Relaxed surfaces of Zr2Fe12P7 (P-6)

Miller indices refer to the conventional cell with roughly a = 9.0 Å, c = 3.6 Å. A slab's termination, or an adsorbate's site, needn't be the most stable one. Unless it was free, the lattice is the bulk crystal's, which may come from another functional.

A (10-10) slab (24 Fe, 14 P and 4 Zr atoms, net moment 2 μB), relaxed in r2SCAN with the first 16 atoms held:
42
Lattice="3.6369 0 0 0 8.8457 0 0 0 29.0874" pbc="T T F"
Fe 0 6.22 11.804
Fe 0 2.491 12.071
P 1.818 7.527 12.102
Fe 1.818 0.804 12.628
P 0 4.434 13.012
Fe 0 7.929 13.474
Fe 1.818 5.921 13.75
P 0 1.234 13.879
Fe 1.818 3.057 13.927
Fe 0 4.594 15.16
P 0 6.784 15.347
Zr 1.818 0.01 15.572
Fe 0 2.292 15.808
P 1.818 3.682 16.148
Fe 1.818 5.923 16.346
Fe 0 7.516 17.413
P 0 2.607 7.481
Fe 0 0.359 7.589
Zr 1.818 4.458 8.099
Fe 0 6.734 8.212
P 1.818 8.059 8.37
Fe 1.818 1.547 8.578
Fe 0 3.069 9.708
P 0 5.279 9.866
Fe 1.818 6.604 10.058
Zr 0 8.845 10.463
P 1.818 2.079 10.812
Fe 1.818 4.322 11.343
P 0 0.864 17.475
Fe 1.818 2.155 17.7
Zr 0 4.472 18.083
P 1.818 6.557 18.436
Fe 1.818 8.754 19.022
Fe 0 1.799 19.487
P 1.818 3.06 19.705
Fe 0 6.898 19.763
Fe 1.818 5.187 20.357
P 0 0.032 20.833
Fe 1.818 1.282 21.204
Fe 0 3.476 21.165
Fe 1.818 7.458 21.405
P 0 5.7 21.722

A (11-20) slab (48 Fe, 28 P and 8 Zr atoms, net moment 2 μB), relaxed in r2SCAN with the first 44 atoms held:
84
Lattice="3.6369 0 0 0 15.3203 0 0 0 32.5175" pbc="T T F"
Fe 0 12.301 11.749
P 1.818 1.966 11.923
Fe 1.818 6.747 12.574
P 0 5.101 12.677
Zr 1.818 10.202 12.674
Zr 0 15.314 12.681
Fe 0 2.953 12.835
P 0 8.298 13.533
Fe 1.818 13.145 13.47
P 0 11.894 13.899
Fe 1.818 1.767 14.163
Fe 1.818 4.362 14.164
Fe 0 6.308 14.464
Fe 1.818 8.05 14.826
P 1.818 14.985 14.765
P 0 2.765 15.025
Fe 0 9.964 14.955
Fe 0 13.701 15.158
Fe 1.818 11.844 15.722
Fe 0 0.698 15.756
P 1.818 6.009 15.77
Fe 0 4.637 16.172
P 1.818 9.623 16.346
Fe 1.818 14.404 16.997
Zr 1.818 2.538 17.097
Zr 0 7.65 17.104
P 0 12.758 17.099
Fe 0 10.61 17.258
Fe 1.818 5.481 17.893
P 0 0.635 17.956
P 0 4.231 18.322
Fe 1.818 9.424 18.586
Fe 1.818 12.019 18.586
Fe 0 13.965 18.887
Fe 1.818 0.387 19.249
P 1.818 7.322 19.188
Fe 0 2.301 19.378
P 0 10.422 19.448
Fe 0 6.037 19.58
Fe 1.818 4.181 20.145
Fe 0 8.355 20.179
P 1.818 13.666 20.193
Fe 0 12.294 20.595
P 1.818 1.96 20.769
P 1.818 9.495 7.55
P 0 12.77 8.089
Fe 0 10.532 8.336
Fe 1.818 14.236 8.312
Zr 0 7.765 8.393
Zr 1.818 2.541 8.551
P 0 4.344 8.914
P 0 0.625 9.064
Fe 1.818 5.511 9.211
Fe 1.818 12.054 9.701
Fe 1.818 9.49 9.776
Fe 0 13.959 10.016
Fe 1.818 0.432 10.361
P 1.818 7.424 10.387
Fe 0 2.395 10.474
P 0 10.467 10.593
Fe 0 5.978 10.657
Fe 0 8.352 11.323
P 1.818 13.67 11.345
Fe 1.818 4.21 11.44
Fe 1.818 6.814 21.457
Zr 1.818 10.194 21.476
Zr 0 15.266 21.525
P 0 5.132 21.582
Fe 0 2.961 21.736
P 0 8.298 22.319
Fe 1.818 13.061 22.321
P 0 11.853 22.705
Fe 1.818 1.707 23.111
Fe 1.818 4.376 23.117
Fe 0 6.378 23.384
P 1.818 14.757 23.74
Fe 1.818 8.246 23.835
Fe 0 9.922 23.815
P 0 2.894 23.984
Fe 0 13.475 24.191
Fe 0 0.689 24.285
Fe 1.818 11.551 24.426
P 1.818 6.111 24.733
Fe 0 4.805 25.119

A (12-30) slab (48 Fe, 28 P and 8 Zr atoms, net moment 3.3 μB), relaxed in r2SCAN with the first 32 atoms held:
84
Lattice="3.6369 0 0 0 23.4112 0 0 0 26.2295" pbc="T T F"
P 0 15.092 11.129
P 1.818 8.292 11.175
P 1.818 1.863 11.388
P 0 11.482 11.439
P 0 18.396 11.357
P 0 5.199 11.502
P 1.818 21.619 11.511
Fe 1.818 16.789 11.772
Fe 1.818 10.342 12.099
Fe 1.818 6.342 12.166
Zr 1.818 13.378 12.315
Fe 1.818 19.552 12.533
Fe 1.818 0.039 12.705
Fe 0 1.82 12.732
Fe 1.818 3.789 12.658
Fe 0 21.547 12.941
Zr 0 8.359 13.289
Fe 0 15.451 13.296
Fe 0 17.836 13.439
Fe 0 11.498 13.63
Fe 0 5.431 13.692
P 0 0.042 14.024
P 1.818 16.653 14.069
P 0 3.346 14.251
P 1.818 10.224 14.283
P 0 19.843 14.334
P 1.818 6.569 14.405
P 0 13.56 14.397
Fe 1.818 1.739 14.667
Fe 1.818 18.703 14.993
Fe 1.818 14.704 15.061
Zr 1.818 21.739 15.209
Fe 0 1.292 7.822
Zr 0 14.924 7.815
Fe 0 17.898 7.758
Fe 0 12.039 7.878
Fe 0 22.143 7.888
P 1.818 0.005 8.101
P 0 7.063 8.308
P 0 9.816 8.306
P 1.818 16.804 8.365
P 0 20.004 8.431
P 0 3.441 8.455
P 1.818 13.13 8.593
Fe 1.818 8.308 8.914
Fe 1.818 2.14 9.118
Fe 1.818 21.356 9.243
Zr 1.818 5.245 9.399
Fe 1.818 11.063 9.627
Fe 1.818 18.792 9.655
Fe 1.818 15.039 9.774
Fe 0 16.838 9.833
Fe 0 13.138 10.021
Zr 0 0.045 10.385
Fe 0 7.131 10.492
Fe 0 9.493 10.498
Fe 0 3.18 10.683
Fe 0 20.488 10.681
Fe 1.818 4.394 15.211
Fe 1.818 8.394 15.613
Fe 1.818 12.171 15.638
Fe 0 10.27 15.781
Fe 0 6.461 15.908
Zr 0 16.727 16.133
Fe 0 0.375 16.301
Fe 0 2.929 16.447
Fe 0 19.704 16.562
Fe 0 13.843 16.684
P 0 8.451 16.978
P 1.818 1.662 17.051
P 1.818 18.569 17.119
P 1.818 14.912 17.248
Fe 1.818 10.234 17.403
P 0 11.759 17.497
P 0 21.654 17.591
P 0 4.995 17.72
Fe 1.818 22.98 17.68
Fe 1.818 3.768 17.769
Zr 1.818 6.794 17.893
Fe 1.818 12.799 18.132
Fe 1.818 20.432 18.305
Fe 1.818 16.804 18.45
Fe 0 15.303 18.769
Fe 0 18.518 18.827

A (21-30) slab (48 Fe, 28 P and 8 Zr atoms, net moment 6.6 μB), relaxed in r2SCAN with the first 33 atoms held:
84
Lattice="3.6369 0 0 0 23.3947 0 0 0 26.2104" pbc="T T F"
Fe 1.818 4.195 11.074
Fe 0 17.182 11.102
P 0 0.248 11.252
Fe 1.818 22.338 11.443
Fe 0 11.592 11.555
Fe 0 5.835 11.758
Zr 0 20.057 11.814
P 0 9.426 11.884
P 1.818 17.975 12.182
P 0 3.701 12.301
Fe 1.818 7.686 12.429
Fe 1.818 15.682 12.377
Fe 0 13.756 12.573
P 1.818 12.42 12.723
Zr 1.818 1.667 12.779
Fe 1.818 10.242 12.918
Fe 0 22.844 13.293
P 1.818 21.418 13.426
Fe 1.818 5.046 13.531
Fe 0 17.381 13.483
P 0 6.687 13.741
Fe 0 8.827 13.998
Fe 1.818 19.235 13.97
P 0 15.288 14.148
Fe 1.818 13.983 14.339
Fe 0 3.237 14.451
Zr 0 11.702 14.71
Fe 0 20.875 14.654
P 0 1.071 14.78
P 1.818 9.62 15.079
P 0 18.741 15.197
Fe 1.818 7.327 15.273
Fe 1.818 22.725 15.326
Fe 0 16.066 7.435
P 1.818 14.679 7.574
Fe 0 10.692 7.659
P 0 23.36 7.716
Fe 1.818 22.016 7.914
Fe 0 2.182 8.166
P 0 8.538 8.177
Fe 1.818 12.497 8.187
Fe 1.818 7.3 8.579
Fe 0 19.95 8.662
Fe 0 14.18 8.803
P 0 17.735 8.904
Zr 0 4.974 9.094
P 1.818 2.937 9.25
P 0 12.03 9.429
Fe 1.818 0.591 9.467
Fe 1.818 16.053 9.497
Fe 0 22.121 9.621
Zr 1.818 9.963 9.849
Fe 1.818 18.654 9.95
P 1.818 20.849 9.867
Fe 0 7.814 10.354
Fe 0 2.336 10.564
P 1.818 6.347 10.575
Fe 1.818 13.398 10.616
P 0 15.025 10.804
P 1.818 3.974 15.543
Fe 0 5.464 15.572
Zr 1.818 16.672 15.648
Fe 1.818 1.839 15.757
Fe 0 14.377 16.179
P 1.818 13.087 16.314
Fe 0 9.073 16.423
Fe 1.818 20.092 16.437
P 0 21.772 16.592
Fe 0 0.526 16.956
Fe 1.818 10.871 17.018
Fe 1.818 5.549 17.101
Zr 0 3.302 17.453
Fe 0 18.308 17.459
Fe 0 12.408 17.732
P 0 15.917 17.771
P 0 6.242 17.941
P 1.818 1.374 17.954
Fe 1.818 14.549 18.018
Fe 1.818 22.385 18.028
Zr 1.818 8.163 18.231
P 0 10.179 18.44
Fe 0 20.594 18.417
Fe 1.818 17.111 18.458
P 1.818 19.377 18.676
